Relaxed surfaces of Cu2TiS4 (Imma)

Miller indices refer to the conventional cell with roughly a = 6.7 Å, b = 6.9 Å, c = 11.0 Å. A slab's termination, or an adsorbate's site, needn't be the most stable one. Unless it was free, the lattice is the bulk crystal's, which may come from another functional.

A (001) slab (8 Cu, 16 S and 4 Ti atoms), relaxed in r2SCAN with the first 12 atoms held:
28
Lattice="6.6581 0 0 0 6.8675 0 0 0 24.6906" pbc="T T F"
Ti 1.665 5.151 10.274
Ti 4.994 5.151 10.274
S 0 3.471 10.456
S 0 6.83 10.456
Cu 0 1.717 11.898
S 1.846 5.151 12.792
S 4.812 5.151 12.792
Cu 3.329 0 12.995
Cu 3.329 3.434 12.995
S 1.846 1.717 13.197
S 4.812 1.717 13.197
Cu 0 5.151 14.091
S 1.445 1.717 7.434
S 5.213 1.717 7.434
S 1.37 5.151 7.815
S 5.288 5.151 7.815
Cu 0 0.062 7.86
Cu 0 3.372 7.86
Cu 3.329 1.717 8.62
S 3.329 3.473 10.098
S 3.329 6.829 10.098
Cu 3.329 5.151 14.979
Ti 1.64 1.717 15.512
Ti 5.018 1.717 15.512
S 0 0.042 15.706
S 0 3.392 15.706
S 3.329 0.149 16.193
S 3.329 3.285 16.193

A (001) slab (16 Cu, 32 S and 8 Ti atoms), relaxed in r2SCAN with the first 26 atoms held:
56
Lattice="6.8675 0 0 0 13.3161 0 0 0 25.5844" pbc="T T F"
S 0.038 0 10.985
S 3.396 0 10.985
S 0.038 6.658 10.985
S 3.396 6.658 10.985
Ti 1.717 1.665 11.168
Ti 1.717 4.994 11.168
Ti 1.717 8.323 11.168
Ti 1.717 11.652 11.168
S 0.038 3.329 11.35
S 3.396 3.329 11.35
S 0.038 9.987 11.35
S 3.396 9.987 11.35
Cu 5.151 3.329 12.792
Cu 5.151 9.987 12.792
S 1.717 1.483 13.686
S 1.717 5.175 13.686
S 1.717 8.141 13.686
S 1.717 11.834 13.686
Cu 0 0 13.889
Cu 3.434 0 13.889
Cu 0 6.658 13.889
Cu 3.434 6.658 13.889
S 5.151 1.483 14.091
S 5.151 5.175 14.091
S 5.151 8.141 14.091
S 5.151 11.834 14.091
S 5.151 4.84 8.242
S 5.151 8.477 8.242
S 5.151 1.948 8.282
S 5.151 11.368 8.282
S 1.717 2.077 8.606
S 1.717 11.24 8.606
Cu 3.496 3.42 8.669
Cu 6.805 3.42 8.669
S 1.717 4.854 8.713
S 1.717 8.463 8.713
Cu 3.496 9.896 8.669
Cu 6.805 9.896 8.669
Cu 1.717 0 9.142
Cu 5.151 0 9.433
Cu 5.151 6.658 9.506
Cu 1.717 3.354 15.096
Cu 1.717 9.962 15.096
Cu 1.717 0 15.986
Ti 5.151 1.745 16.419
Ti 5.151 11.571 16.419
Ti 5.151 5.078 16.454
Ti 5.151 8.238 16.454
S 3.482 3.339 16.622
S 6.82 3.339 16.622
S 3.482 9.977 16.622
S 6.82 9.977 16.622
S 3.521 6.658 16.942
S 6.78 6.658 16.942
S 3.618 0 17.106
S 6.683 0 17.106

A (013) slab (32 Cu, 64 S and 16 Ti atoms), relaxed in r2SCAN:
112
Lattice="12.1168 0 0 -3.6586 12.8037 0 0 0 27.5319" pbc="T T F"
S 0.686 5.229 7.781
S -0.485 6.864 7.785
S 1.317 1.913 7.894
S 6.287 5.275 7.943
S -1.479 11.928 7.896
S 4.343 11.681 7.992
S 6.996 2.056 8.111
S 5.138 8.38 8.104
Cu 0.375 0.1 8.605
Cu 3.042 0.907 8.934
Cu 0.086 3.409 9.024
S 8.029 9.279 9.013
S 9.936 2.868 9.128
Cu 1.271 6.941 9.119
Ti 5.871 10.303 9.147
Cu 2.516 11.056 9.141
Ti 8.656 0.856 9.171
Ti 7.847 3.999 9.206
Cu 4.551 4.678 9.21
Ti 6.91 7.189 9.202
Cu -2.231 10.469 9.339
S 8.869 6.041 9.824
S 7.035 12.42 9.766
S 2.009 9.006 9.874
S 1.102 12.604 9.923
S 3.947 2.688 9.983
S 3.087 6.132 10.052
Cu 4.101 8.127 10.341
Cu 5.951 1.697 10.379
S -0.985 10.087 11.138
S 0.897 3.669 11.158
S 7.769 0.674 11.333
S 6.916 3.579 11.325
S 5.924 7.068 11.331
S 5.069 9.979 11.31
S -0.182 6.802 11.383
S 1.62 0.456 11.488
Cu 9.783 6.266 11.921
Cu 7.91 12.689 11.918
Ti 0.785 8.937 12.121
Ti 2.629 2.54 12.225
Ti 1.707 5.736 12.159
Ti -0.127 12.162 12.154
Cu 8.705 2.527 12.333
Cu 6.864 8.907 12.32
Cu 5.789 5.143 12.476
Cu 3.957 11.546 12.457
S 1.848 10.874 12.813
S 3.688 4.48 12.926
S 4.475 1.238 13.081
S 2.597 7.656 13.079
S 8.738 7.857 13.132
S 7.929 10.765 13.093
S 10.559 1.47 13.151
S 9.769 4.373 13.159
Cu -0.435 3.336 13.781
Cu -2.274 9.74 13.751
S 1.479 2.31 14.439
S 0.67 5.218 14.4
S -0.361 8.702 14.372
S -1.151 11.605 14.381
S 6.811 5.419 14.453
S 4.933 11.837 14.45
S 5.72 8.596 14.606
S 7.56 2.202 14.719
Cu 5.452 1.529 15.075
Cu 3.619 7.933 15.056
Cu 2.544 4.168 15.212
Cu 0.703 10.548 15.198
Ti 6.779 10.535 15.307
Ti 9.535 0.913 15.378
Ti 8.623 4.138 15.411
Ti 7.701 7.339 15.373
Cu 1.498 0.386 15.613
Cu -0.375 6.809 15.611
S 7.788 12.62 16.044
S 9.59 6.273 16.149
S 4.339 3.096 16.222
S 3.484 6.008 16.201
S 2.492 9.496 16.207
S 1.64 12.401 16.199
S 10.393 2.988 16.393
S 8.511 9.407 16.373
Cu 5.307 4.948 17.191
Cu 3.457 11.378 17.153
S 6.321 6.944 17.48
S 5.461 10.387 17.549
S 8.306 0.471 17.609
S 7.399 4.069 17.658
S 0.539 7.034 17.708
S 2.373 0.655 17.765
Cu -0.478 2.606 18.193
Ti 2.498 5.886 18.33
Cu 4.857 8.397 18.322
Ti 1.561 9.076 18.326
Cu 6.892 2.02 18.391
Ti 3.537 2.772 18.385
Cu 8.137 6.134 18.413
S -0.528 10.207 18.404
Ti 0.752 12.219 18.36
S 1.379 3.796 18.518
Cu 9.322 9.667 18.508
Cu 6.366 12.168 18.598
Cu 0.575 0.172 18.927
S 4.27 4.696 19.428
S 2.412 11.019 19.421
S 5.065 1.394 19.54
S 10.887 1.147 19.636
S 3.121 7.8 19.589
S 8.092 11.162 19.638
S 9.893 6.211 19.747
S 8.722 7.846 19.751

A (011) slab (16 Cu, 32 S and 8 Ti atoms), relaxed in r2SCAN:
56
Lattice="6.6581 0 0 0 12.8698 0 0 0 26.3161" pbc="T T F"
S 5.99 4.485 8.545
Cu 4.03 5.46 8.625
S 5.502 0.701 8.719
S 1.985 1.419 8.686
S 2.39 6.94 8.681
S 5.586 8.01 8.657
S 6.24 9.985 8.832
S 2.907 10.714 8.758
S 2.645 3.433 8.887
Ti 4.828 2.756 9.409
Cu 0.305 6.379 9.449
Ti 1.665 9.077 9.383
Cu 3.487 12.8 9.427
Cu 0.424 1.113 10.289
Cu 4.017 7.534 10.274
Cu 3.005 3.748 11.141
Cu 6.457 10.173 11.102
S 3.298 5.883 11.745
S 6.649 6.069 11.697
S 6.519 12.309 11.746
S 3.207 12.476 11.711
S 4.871 2.662 11.758
S 1.621 9.057 11.753
S 1.294 2.573 11.888
S 4.722 9.02 11.89
Ti 1.446 0.53 13.049
Ti 4.886 6.949 13.052
Cu 3.111 10.166 13.076
Cu 6.44 3.598 13.24
Ti 4.775 0.364 13.267
Ti 1.557 6.815 13.264
S 1.393 4.744 14.426
S 4.623 11.191 14.428
S 6.536 1.288 14.605
S 3.19 1.455 14.57
S 4.95 4.707 14.563
S 3.32 7.695 14.619
S 6.627 7.881 14.571
S 1.542 11.102 14.558
Cu 3.128 3.591 15.215
Cu 6.334 10.016 15.175
Cu 0.688 6.23 16.042
Cu 3.753 12.651 16.027
Cu 0.158 0.965 16.89
Ti 4.994 4.687 16.933
Cu 3.634 7.385 16.867
Ti 1.499 11.008 16.907
S 5.974 10.331 17.429
S 2.911 3.779 17.484
S 2.173 0.194 17.597
S 6.236 3.051 17.558
S 5.719 6.824 17.635
S 5.314 12.345 17.63
S 2.257 5.754 17.659
Cu 0.701 8.304 17.691
S 2.661 9.279 17.771

A (211) slab (32 Cu, 64 S and 16 Ti atoms), relaxed in r2SCAN:
112
Lattice="12.1168 0 0 2.7791 14.2211 0 0 0 26.2529" pbc="T T F"
S 7.999 1.239 7.741
S 9.509 8.46 7.835
S 1.777 0.748 7.903
S 4.14 11.601 7.93
S 3.331 4.069 8.16
S 8.629 4.5 8.226
S 2.523 8.019 8.288
S 10.154 11.825 8.287
Cu 2.962 13.447 8.342
Cu 6.128 1.834 8.73
Cu 9.39 6.488 8.749
Cu 7.597 8.959 8.866
Ti 5.558 13.149 8.937
Ti 9.522 2.486 9.028
Ti 4.049 6.248 8.99
Ti 11.113 9.703 9.032
Cu 11.401 13.618 8.966
Cu 1.72 2.652 9.148
S 12.769 7.543 9.082
S 5.131 3.855 9.19
S 5.997 7.403 9.215
Cu 3.181 10.022 9.249
S 10.689 0.294 9.271
S 4.803 0.138 9.366
S 11.711 3.43 9.483
S 13.143 10.787 9.537
S 7.087 11.014 9.565
Cu 9.051 11.967 10.251
Cu 8.129 4.57 10.439
S 9.838 6.083 10.877
S 4.732 13.405 11.015
S 2.847 2.496 11.143
S 3.366 6.237 11.066
S 10.393 9.58 11.124
S 10.939 12.975 11.066
Cu 11.882 0.008 11.211
S 8.897 2.524 11.206
S 4.328 9.625 11.17
Cu 13.318 7.102 11.275
Cu 4.669 3.775 11.494
Ti 4.031 0.334 11.6
Ti 10.834 4.026 11.591
Cu 6.125 10.914 11.638
Ti 5.518 7.381 11.66
Ti 12.339 11.008 11.717
S 6.498 5.087 11.925
S 7.876 12.253 12.137
Cu 8.058 0.638 12.262
Cu 9.629 7.788 12.328
S 5.93 1.418 12.354
S 12.628 5.257 12.444
S 7.42 8.361 12.419
S 14.006 12.417 12.424
S 11.919 1.855 12.519
S 13.378 8.908 12.599
Cu 1.785 2.768 13.109
Cu 3.263 9.862 13.144
S 3.787 3.722 13.654
S 5.246 10.775 13.734
S 3.159 0.212 13.829
S 9.745 4.269 13.834
S 4.537 7.373 13.809
Cu 7.536 4.841 13.925
S 11.235 11.212 13.899
Cu 9.107 11.992 13.991
S 9.289 0.377 14.116
S 10.667 7.543 14.328
Ti 4.826 1.622 14.535
Cu 11.04 1.715 14.615
Ti 11.647 5.249 14.593
Ti 6.33 8.604 14.662
Ti 13.134 12.296 14.653
Cu 12.496 8.855 14.759
Cu 3.847 5.528 14.978
S 8.268 10.106 15.047
Cu 5.283 12.622 15.042
S 0.721 3.005 15.083
S 6.772 3.05 15.129
S 2.201 10.134 15.11
S 1.682 6.393 15.187
S 3.095 13.446 15.238
S 9.005 13.876 15.187
S 7.327 6.547 15.376
Cu 9.036 8.06 15.814
Cu 8.114 0.663 16.002
S 10.078 1.616 16.688
S 4.022 1.843 16.716
S 5.454 9.2 16.77
S 12.362 12.492 16.887
Cu 1.867 2.608 17.004
S 11.168 5.227 17.038
S 6.476 12.336 16.982
S 12.034 8.775 17.063
Cu 3.328 9.978 17.105
Ti 6.052 2.927 17.221
S 4.396 5.087 17.171
Ti 7.642 10.144 17.225
Ti 13.115 6.382 17.263
Cu 8.543 13.234 17.286
Ti 14.386 13.702 17.316
Cu 9.568 3.671 17.387
Cu 7.774 6.142 17.504
Cu 11.037 10.796 17.523
Cu 4.865 13.404 17.911
S 7.011 0.805 17.966
S 2.525 4.611 17.965
S 8.536 8.13 18.027
S 1.717 8.561 18.093
S 0.908 1.029 18.323
S 3.272 11.882 18.35
S 7.656 4.17 18.418
S 9.166 11.391 18.512
